Relaxed structures from a DFT study of atomic F adsorbed on GaAs(100)-(2×2), ending in As-S pairs

They can include metastable forms and reference structures, such as a clean host or a free molecule. Learned potentials proposed many of the starting structures, and made any amorphous part.

A slab (As36FGa32H4S4, net moment 1 μB), relaxed in r2SCAN+rVV10 with the first 36 atoms held:
77
Lattice="11.2952 0 0 0 11.2952 0 0 0 30" pbc="T T F"
H 3.928 4 5
H 10.191 4.471 5
H 9.575 9.648 5
H 4.544 10.119 5
As 6.583 0.917 6.046
As 1.889 1.906 6.046
As 0.935 6.565 6.046
As 7.536 7.554 6.046
As 3.643 3.648 6.442
As 10.476 4.823 6.442
As 9.291 9.296 6.442
As 4.828 10.471 6.442
Ga 2.82 0.202 7.57
Ga 5.652 2.622 7.57
Ga 0.201 2.829 7.589
Ga 2.623 5.642 7.589
Ga 8.467 5.849 7.57
Ga 0.004 8.27 7.57
Ga 5.848 8.477 7.589
Ga 8.271 11.29 7.589
As 9.883 1.412 8.9
As 7.059 4.236 8.859
As 4.236 7.059 8.9
As 1.412 9.883 8.859
As 4.236 1.412 9.121
As 9.883 7.059 9.121
As 1.412 4.236 9.159
As 7.059 9.883 9.159
Ga 0 0 10.432
Ga 5.648 0 10.432
Ga 2.824 2.824 10.432
Ga 8.471 2.824 10.432
Ga 0 5.648 10.432
Ga 5.648 5.648 10.432
Ga 2.824 8.471 10.432
Ga 8.471 8.471 10.432
As 1.456 1.36 11.84
As 7.033 1.43 11.807
As 4.279 4.212 11.837
As 9.809 4.309 11.84
As 7.1 7.013 11.847
As 9.953 9.817 11.844
As 1.379 7.114 11.879
As 4.177 9.92 11.861
Ga 11.28 2.847 13.065
Ga 5.651 8.472 13.125
Ga 8.511 11.292 13.086
Ga 2.9 5.708 13.161
Ga 5.644 2.788 13.304
Ga 8.445 5.656 13.432
Ga 2.793 11.268 13.42
Ga 11.272 8.466 13.46
As 9.915 1.413 14.405
As 1.383 4.293 14.384
As 7.046 9.937 14.412
As 4.353 7.055 14.584
As 4.195 1.473 14.835
As 7.073 4.093 14.791
As 9.787 7.108 14.983
As 1.404 9.87 14.951
Ga 5.862 0.037 15.998
Ga 8.607 2.592 16.043
Ga 2.518 2.931 16.013
Ga 5.453 5.433 16.034
Ga 11.193 0.248 16.072
Ga 0.183 5.571 16.053
Ga 2.952 8.269 16.136
Ga 8.157 8.736 16.195
S 10.418 3.708 17.214
S 4.643 9.709 17.248
S 3.588 4.689 17.274
S 9.355 10.528 17.259
F 6.608 5.865 17.354
As 7.671 0.856 17.569
As 0.77 2.057 17.566
As 2.011 6.426 17.593
As 6.364 8.384 17.968

A slab (As36FGa32H4S4, net moment 1 μB), relaxed in r2SCAN+rVV10 with the first 36 atoms held:
77
Lattice="11.2952 0 0 0 11.2952 0 0 0 30" pbc="T T F"
H 3.928 4 5
H 10.191 4.471 5
H 9.575 9.648 5
H 4.544 10.119 5
As 6.583 0.917 6.046
As 1.889 1.906 6.046
As 0.935 6.565 6.046
As 7.536 7.554 6.046
As 3.643 3.648 6.442
As 10.476 4.823 6.442
As 9.291 9.296 6.442
As 4.828 10.471 6.442
Ga 2.82 0.202 7.57
Ga 5.652 2.622 7.57
Ga 0.201 2.829 7.589
Ga 2.623 5.642 7.589
Ga 8.467 5.849 7.57
Ga 0.004 8.27 7.57
Ga 5.848 8.477 7.589
Ga 8.271 11.29 7.589
As 9.883 1.412 8.9
As 7.059 4.236 8.859
As 4.236 7.059 8.9
As 1.412 9.883 8.859
As 4.236 1.412 9.121
As 9.883 7.059 9.121
As 1.412 4.236 9.159
As 7.059 9.883 9.159
Ga 0 0 10.432
Ga 5.648 0 10.432
Ga 2.824 2.824 10.432
Ga 8.471 2.824 10.432
Ga 0 5.648 10.432
Ga 5.648 5.648 10.432
Ga 2.824 8.471 10.432
Ga 8.471 8.471 10.432
As 1.458 1.358 11.845
As 7.018 1.453 11.836
As 4.297 4.189 11.847
As 9.819 4.292 11.842
As 7.106 7.005 11.845
As 1.38 7.109 11.837
As 9.938 9.831 11.846
As 4.176 9.934 11.854
Ga 11.272 2.822 13.086
Ga 2.858 5.668 13.109
Ga 5.638 8.458 13.1
Ga 8.476 11.285 13.107
Ga 5.652 2.81 13.397
Ga 8.455 5.637 13.42
Ga 0.039 8.494 13.397
Ga 2.806 11.285 13.436
As 9.869 1.42 14.427
As 1.402 4.251 14.392
As 7.01 9.906 14.44
As 4.215 7.112 14.476
As 4.238 1.419 14.902
As 7.069 4.185 14.903
As 9.932 7.05 14.866
As 1.403 9.879 14.938
Ga 2.57 2.916 16.025
Ga 5.43 5.695 15.99
Ga 8.418 8.685 15.964
Ga 11.201 0.25 16.052
Ga 8.581 2.58 16.103
Ga 0.241 5.538 16.076
Ga 5.77 11.134 16.149
Ga 2.984 8.35 16.175
S 10.433 3.694 17.237
S 3.656 4.756 17.242
S 9.352 10.449 17.241
As 6.794 7.331 17.334
S 4.633 9.496 17.334
As 7.661 0.773 17.59
As 0.788 2.047 17.567
As 2.034 6.446 17.588
F 8.002 6.138 17.929

A slab (As36FGa32H4S4, net moment 1 μB), relaxed in r2SCAN+rVV10 with the first 36 atoms held:
77
Lattice="11.2952 0 0 0 11.2952 0 0 0 30" pbc="T T F"
H 3.928 4 5
H 10.191 4.471 5
H 9.575 9.648 5
H 4.544 10.119 5
As 6.583 0.917 6.046
As 1.889 1.906 6.046
As 0.935 6.565 6.046
As 7.536 7.554 6.046
As 3.643 3.648 6.442
As 10.476 4.823 6.442
As 9.291 9.296 6.442
As 4.828 10.471 6.442
Ga 2.82 0.202 7.57
Ga 5.652 2.622 7.57
Ga 0.201 2.829 7.589
Ga 2.623 5.642 7.589
Ga 8.467 5.849 7.57
Ga 0.004 8.27 7.57
Ga 5.848 8.477 7.589
Ga 8.271 11.29 7.589
As 9.883 1.412 8.9
As 7.059 4.236 8.859
As 4.236 7.059 8.9
As 1.412 9.883 8.859
As 4.236 1.412 9.121
As 9.883 7.059 9.121
As 1.412 4.236 9.159
As 7.059 9.883 9.159
Ga 0 0 10.432
Ga 5.648 0 10.432
Ga 2.824 2.824 10.432
Ga 8.471 2.824 10.432
Ga 0 5.648 10.432
Ga 5.648 5.648 10.432
Ga 2.824 8.471 10.432
Ga 8.471 8.471 10.432
As 1.456 1.361 11.841
As 7.014 1.458 11.821
As 4.286 4.193 11.833
As 9.814 4.302 11.836
As 7.09 7.023 11.843
As 9.952 9.821 11.836
As 1.393 7.105 11.873
As 4.174 9.922 11.867
Ga 8.508 0.015 13.061
Ga 11.271 2.833 13.073
Ga 5.611 8.441 13.144
Ga 2.903 5.673 13.154
Ga 5.655 2.834 13.367
Ga 8.428 5.643 13.403
Ga 0.006 8.479 13.427
Ga 2.801 11.283 13.426
As 9.883 1.422 14.413
As 1.384 4.27 14.385
As 7.036 9.943 14.371
As 4.355 6.976 14.591
As 4.201 1.467 14.879
As 7.042 4.207 14.851
As 9.83 7.084 14.909
As 1.399 9.882 14.941
Ga 5.884 0.008 16.01
Ga 8.56 2.636 16.029
Ga 2.516 2.945 16.049
Ga 0.169 5.545 16.043
Ga 8.274 8.726 16.044
Ga 11.173 0.25 16.064
Ga 2.896 8.211 16.068
Ga 5.558 5.537 16.4
S 10.393 3.708 17.211
S 4.748 9.474 17.153
S 9.323 10.492 17.245
S 3.502 4.739 17.333
As 6.321 7.865 17.418
As 7.666 0.858 17.562
As 0.739 2.054 17.572
As 1.93 6.457 17.587
F 6.588 4.925 17.768
